Relaxed crystal structures

TaFeSi (Pnma), relaxed in PBEsol:
{"group": "Pnma", "cell": {"a": 6.123, "b": 3.707, "c": 6.897}, "sites": [["Ta", "4c", 0.0136, 0.25, 0.1882], ["Fe", "4c", 0.1484, 0.25, 0.5658], ["Si", "4c", 0.2792, 0.25, 0.8865]]}

VOsSi (Pnma), relaxed in r2SCAN:
{"group": "Pnma", "cell": {"a": 5.884, "b": 3.983, "c": 7.102}, "sites": [["V", "4c", 0.0122, 0.25, 0.1826], ["Os", "4c", 0.1682, 0.25, 0.5491], ["Si", "4c", 0.2701, 0.25, 0.8717]]}

TaOsC (P3m1), relaxed in r2SCAN:
{"group": "P3m1", "cell": {"a": 3.173, "c": 4.44}, "sites": [["Ta", "1a", 0, 0, 0], ["C", "1b", "1/3", "2/3", 0.2775], ["Os", "1c", "2/3", "1/3", 0.4877]]}

TaOsC (P3), relaxed in r2SCAN:
{"group": "P3", "cell": {"a": 5.471, "c": 17.229}, "sites": [["Ta", "3d", 0.3207, -0.0065, 0], ["C", "3d", 0.6618, -0.0013, 0.0699], ["Ta", "1a", 0, 0, 0.1437], ["Ta", "1b", "1/3", "2/3", 0.143], ["Ta", "1c", "2/3", "1/3", 0.1415], ["C", "3d", 0.332, 0.001, 0.2247], ["Ta", "1a", 0, 0, 0.3082], ["Ta", "1b", "1/3", "2/3", 0.3076], ["Ta", "1c", "2/3", "1/3", 0.3072], ["C", "3d", 0.6659, 0.0006, 0.3796], ["Ta", "3d", 0.3349, -0.0009, 0.4505], ["C", "1b", "1/3", "2/3", 0.5299], ["C", "1c", "2/3", "1/3", 0.5235], ["Os", "1a", 0, 0, 0.5913], ["Os", "3d", 0.5042, 0.0107, 0.6063], ["Os", "1b", "1/3", "2/3", 0.7328], ["Os", "3d", 0.8261, 0.6706, 0.7288], ["Os", "1a", 0, 0, 0.8597], ["Os", "3d", 0.5157, 0.0141, 0.8526], ["C", "1b", "1/3", "2/3", 0.9235]]}

TaC (P63/mmc), no spin, relaxed in r2SCAN:
{"group": "P6_3/mmc", "cell": {"a": 3.149, "c": 15.762}, "sites": [["Ta", "2a", 0, 0, 0], ["Ta", "4f", "1/3", "2/3", 0.1607], ["C", "2b", 0, 0, 0.25], ["C", "4f", "1/3", "2/3", 0.9177]]}

TaOsC (P3), relaxed in r2SCAN:
{"group": "P3", "cell": {"a": 5.475, "c": 50.599}, "sites": [["Ta", "3d", 0.3226, -0.0037, 0], ["Ta", "1a", 0, 0, 0.0499], ["Ta", "1b", "1/3", "2/3", 0.0492], ["Ta", "1c", "2/3", "1/3", 0.0488], ["Ta", "3d", 0.665, -0.0002, 0.1009], ["Ta", "3d", 0.3333, -0.0004, 0.1512], ["Ta", "1a", 0, 0, 0.2024], ["Ta", "1b", "1/3", "2/3", 0.2024], ["Ta", "1c", "2/3", "1/3", 0.2024], ["Ta", "3d", 0.667, 0, 0.2529], ["Ta", "3d", 0.3332, 0.0002, 0.3041], ["Ta", "1a", 0, 0, 0.3546], ["Ta", "1b", "1/3", "2/3", 0.3546], ["Ta", "1c", "2/3", "1/3", 0.3546], ["Ta", "3d", 0.6668, -0.0003, 0.4058], ["Ta", "3d", 0.3334, -0.0004, 0.4561], ["Ta", "1a", 0, 0, 0.5077], ["Ta", "1b", "1/3", "2/3", 0.5079], ["Ta", "1c", "2/3", "1/3", 0.5078], ["Ta", "3d", 0.6643, -0.0004, 0.557], ["C", "3d", 0.6609, -0.0021, 0.0238], ["C", "3d", 0.3335, 0.0015, 0.0751], ["C", "1a", 0, 0, 0.1259], ["C", "1b", "1/3", "2/3", 0.1259], ["C", "1c", "2/3", "1/3", 0.126], ["C", "3d", 0.6666, 0, 0.1768], ["C", "3d", 0.3333, -0.0002, 0.2277], ["C", "1a", 0, 0, 0.2785], ["C", "1b", "1/3", "2/3", 0.2785], ["C", "1c", "2/3", "1/3", 0.2785], ["C", "3d", 0.6666, 0, 0.3294], ["C", "3d", 0.3333, 0, 0.3802], ["C", "1a", 0, 0, 0.4312], ["C", "1b", "1/3", "2/3", 0.4311], ["C", "1c", "2/3", "1/3", 0.4311], ["C", "3d", 0.667, 0, 0.4818], ["C", "3d", 0.3346, 0.0004, 0.533], ["C", "1b", "1/3", "2/3", 0.5838], ["C", "1c", "2/3", "1/3", 0.5821], ["C", "1b", "1/3", "2/3", 0.9743], ["Os", "1a", 0, 0, 0.6075], ["Os", "3d", 0.5053, 0.0057, 0.6096], ["Os", "1b", "1/3", "2/3", 0.6534], ["Os", "3d", 0.8378, 0.6693, 0.6516], ["Os", "1a", 0, 0, 0.6954], ["Os", "3d", 0.5, 0.0019, 0.6944], ["Os", "1b", "1/3", "2/3", 0.7376], ["Os", "3d", 0.8327, 0.6651, 0.7374], ["Os", "1a", 0, 0, 0.7801], ["Os", "3d", 0.4998, -0.0006, 0.7801], ["Os", "1b", "1/3", "2/3", 0.8226], ["Os", "3d", 0.8322, 0.6649, 0.8226], ["Os", "1a", 0, 0, 0.8646], ["Os", "3d", 0.5024, 0.0017, 0.8657], ["Os", "1b", "1/3", "2/3", 0.9078], ["Os", "3d", 0.829, 0.6681, 0.9081], ["Os", "1a", 0, 0, 0.9512], ["Os", "3d", 0.5129, 0.0103, 0.9502]]}

TaOsC (P3), relaxed in PBEsol:
{"group": "P3", "cell": {"a": 5.443, "c": 17.197}, "sites": [["Ta", "3d", 0.3216, -0.0066, 0], ["C", "3d", 0.6621, -0.0013, 0.0696], ["Ta", "1a", 0, 0, 0.143], ["Ta", "1b", "1/3", "2/3", 0.1426], ["Ta", "1c", "2/3", "1/3", 0.141], ["C", "3d", 0.3322, 0.0009, 0.2243], ["Ta", "1a", 0, 0, 0.3078], ["Ta", "1b", "1/3", "2/3", 0.3071], ["Ta", "1c", "2/3", "1/3", 0.3067], ["C", "3d", 0.666, 0.0006, 0.3789], ["Ta", "3d", 0.3364, -0.001, 0.4495], ["C", "1b", "1/3", "2/3", 0.5289], ["C", "1c", "2/3", "1/3", 0.5231], ["Os", "1a", 0, 0, 0.5936], ["Os", "3d", 0.5039, 0.0094, 0.6054], ["Os", "1b", "1/3", "2/3", 0.7322], ["Os", "3d", 0.8268, 0.6701, 0.7281], ["Os", "1a", 0, 0, 0.8588], ["Os", "3d", 0.515, 0.013, 0.8521], ["C", "1b", "1/3", "2/3", 0.9236]]}

TaOsC (P3), relaxed in r2SCAN:
{"group": "P3", "cell": {"a": 5.469, "c": 67.482}, "sites": [["Ta", "3d", 0.3299, -0.0104, 0], ["Ta", "1a", 0, 0, 0.0369], ["Ta", "1b", "1/3", "2/3", 0.0375], ["Ta", "1c", "2/3", "1/3", 0.0367], ["Ta", "3d", 0.6686, 0.0016, 0.0757], ["Ta", "3d", 0.333, 0.0001, 0.1134], ["Ta", "1a", 0, 0, 0.1519], ["Ta", "1b", "1/3", "2/3", 0.1519], ["Ta", "1c", "2/3", "1/3", 0.1519], ["Ta", "3d", 0.6666, 0.0002, 0.1898], ["Ta", "3d", 0.3337, -0.0001, 0.2283], ["Ta", "1a", 0, 0, 0.2659], ["Ta", "1b", "1/3", "2/3", 0.266], ["Ta", "1c", "2/3", "1/3", 0.266], ["Ta", "3d", 0.6668, 0, 0.3046], ["Ta", "3d", 0.3333, 0, 0.3429], ["Ta", "3d", 0.6666, 0, 0.3816], ["Ta", "1a", 0, 0, 0.4198], ["Ta", "1b", "1/3", "2/3", 0.4198], ["Ta", "1c", "2/3", "1/3", 0.4198], ["Ta", "3d", 0.3332, -0.0002, 0.458], ["Ta", "3d", 0.6659, -0.0005, 0.4959], ["Ta", "1a", 0, 0, 0.5345], ["Ta", "1b", "1/3", "2/3", 0.5348], ["Ta", "1c", "2/3", "1/3", 0.5347], ["Ta", "3d", 0.3355, -0.0002, 0.5716], ["C", "3d", 0.331, 0.3276, 0.0179], ["C", "3d", 0.3347, 0, 0.0563], ["C", "1a", 0, 0, 0.0945], ["C", "1b", "1/3", "2/3", 0.0944], ["C", "1c", "2/3", "1/3", 0.0945], ["C", "3d", 0.6667, -0.0001, 0.1327], ["C", "3d", 0.3331, 0, 0.1708], ["C", "1a", 0, 0, 0.209], ["C", "1b", "1/3", "2/3", 0.209], ["C", "1c", "2/3", "1/3", 0.209], ["C", "3d", 0.6669, 0, 0.2471], ["C", "3d", 0.3332, 0.0001, 0.2855], ["C", "1a", 0, 0, 0.3231], ["C", "1b", "1/3", "2/3", 0.323], ["C", "1c", "2/3", "1/3", 0.3231], ["C", "1a", 0, 0, 0.3628], ["C", "1b", "1/3", "2/3", 0.3628], ["C", "1c", "2/3", "1/3", 0.3628], ["C", "3d", 0.3334, 0, 0.4005], ["C", "3d", 0.6668, 0.0001, 0.4389], ["C", "1a", 0, 0, 0.4771], ["C", "1b", "1/3", "2/3", 0.477], ["C", "1c", "2/3", "1/3", 0.477], ["C", "3d", 0.333, 0, 0.5152], ["C", "3d", 0.6659, 0.0003, 0.5535], ["C", "1b", "1/3", "2/3", 0.5917], ["C", "1c", "2/3", "1/3", 0.5904], ["C", "1a", 0, 0, 0.9807], ["Os", "1a", 0, 0, 0.6095], ["Os", "3d", 0.5003, 0.0057, 0.6111], ["Os", "1b", "1/3", "2/3", 0.6439], ["Os", "3d", 0.8316, 0.6693, 0.6426], ["Os", "1a", 0, 0, 0.6754], ["Os", "3d", 0.5019, 0.0018, 0.6747], ["Os", "1b", "1/3", "2/3", 0.7072], ["Os", "3d", 0.8324, 0.6651, 0.7069], ["Os", "1a", 0, 0, 0.7391], ["Os", "3d", 0.4999, -0.0002, 0.7389], ["Os", "1b", "1/3", "2/3", 0.7711], ["Os", "3d", 0.8329, 0.6659, 0.7709], ["Os", "1a", 0, 0, 0.8029], ["Os", "3d", 0.5001, 0.0002, 0.803], ["Os", "1b", "1/3", "2/3", 0.835], ["Os", "3d", 0.8333, 0.6665, 0.835], ["Os", "1a", 0, 0, 0.8668], ["Os", "3d", 0.5006, 0.0015, 0.867], ["Os", "1b", "1/3", "2/3", 0.8984], ["Os", "3d", 0.8338, 0.6649, 0.8993], ["Os", "1a", 0, 0, 0.9308], ["Os", "3d", 0.0014, 0.4959, 0.9311], ["Os", "1b", "1/3", "2/3", 0.9634], ["Os", "3d", 0.3434, 0.1795, 0.9627]]}
